Relaxed crystal structures

KIrAs (P4/nmm), relaxed in optB86b-vdW:
{"group": "P4/nmm", "origin": 2, "cell": {"a": 4.042, "c": 10.076}, "sites": [["K", "2c", 0.25, 0.25, 0.3086], ["Ir", "2a", 0.75, 0.25, 0], ["As", "2c", 0.25, 0.25, 0.8597]]}

KZnAs (P63/mmc), relaxed in optB86b-vdW:
{"group": "P6_3/mmc", "cell": {"a": 4.227, "c": 10.093}, "sites": [["K", "2a", 0, 0, 0], ["Zn", "2c", "1/3", "2/3", 0.25], ["As", "2d", "1/3", "2/3", 0.75]]}

KSnAs (P63mc), relaxed in optB86b-vdW:
{"group": "P6_3mc", "cell": {"a": 4.131, "c": 12.839}, "sites": [["K", "2a", 0, 0, 0], ["Sn", "2b", "2/3", "1/3", 0.2792], ["As", "2b", "1/3", "2/3", 0.1746]]}

KCaBi (P4/nmm), relaxed in optB86b-vdW:
{"group": "P4/nmm", "origin": 2, "cell": {"a": 5.327, "c": 8.384}, "sites": [["K", "2c", 0.25, 0.25, 0.3634], ["Ca", "2a", 0.75, 0.25, 0], ["Bi", "2c", 0.25, 0.25, 0.7882]]}

KCaAs (P63/mmc), relaxed in optB86b-vdW:
{"group": "P6_3/mmc", "cell": {"a": 5.271, "c": 6.596}, "sites": [["K", "2a", 0, 0, 0], ["Ca", "2c", "1/3", "2/3", 0.25], ["As", "2d", "1/3", "2/3", 0.75]]}

KSrAs (P63/mmc), relaxed in optB86b-vdW:
{"group": "P6_3/mmc", "cell": {"a": 5.475, "c": 6.779}, "sites": [["K", "2a", 0, 0, 0], ["Sr", "2c", "1/3", "2/3", 0.25], ["As", "2d", "1/3", "2/3", 0.75]]}

KSrSb (P63/mmc), relaxed in optB86b-vdW:
{"group": "P6_3/mmc", "cell": {"a": 5.786, "c": 7.097}, "sites": [["K", "2a", 0, 0, 0], ["Sr", "2c", "1/3", "2/3", 0.25], ["Sb", "2d", "1/3", "2/3", 0.75]]}

KSrSb (P4/nmm), relaxed in optB86b-vdW:
{"group": "P4/nmm", "origin": 2, "cell": {"a": 5.526, "c": 8.374}, "sites": [["K", "2c", 0.25, 0.25, 0.3733], ["Sr", "2a", 0.75, 0.25, 0], ["Sb", "2c", 0.25, 0.25, 0.7861]]}

KBaSb (P63/mmc), relaxed in optB86b-vdW:
{"group": "P6_3/mmc", "cell": {"a": 5.97, "c": 7.338}, "sites": [["K", "2a", 0, 0, 0], ["Ba", "2c", "1/3", "2/3", 0.25], ["Sb", "2d", "1/3", "2/3", 0.75]]}

KBaAs (P63/mmc), relaxed in optB86b-vdW:
{"group": "P6_3/mmc", "cell": {"a": 5.657, "c": 7.029}, "sites": [["K", "2a", 0, 0, 0], ["Ba", "2c", "1/3", "2/3", 0.25], ["As", "2d", "1/3", "2/3", 0.75]]}

KZnSb (P63/mmc), relaxed in optB86b-vdW:
{"group": "P6_3/mmc", "cell": {"a": 4.538, "c": 10.327}, "sites": [["K", "2a", 0, 0, 0], ["Zn", "2c", "1/3", "2/3", 0.25], ["Sb", "2d", "1/3", "2/3", 0.75]]}

KBaSb (P63/mmc), relaxed in r2SCAN:
{"group": "P6_3/mmc", "cell": {"a": 6.031, "c": 7.45}, "sites": [["K", "2a", 0, 0, 0], ["Ba", "2c", "1/3", "2/3", 0.25], ["Sb", "2d", "1/3", "2/3", 0.75]]}

KBaAs (P63/mmc), relaxed in r2SCAN:
{"group": "P6_3/mmc", "cell": {"a": 5.7, "c": 7.138}, "sites": [["K", "2a", 0, 0, 0], ["Ba", "2c", "1/3", "2/3", 0.25], ["As", "2d", "1/3", "2/3", 0.75]]}
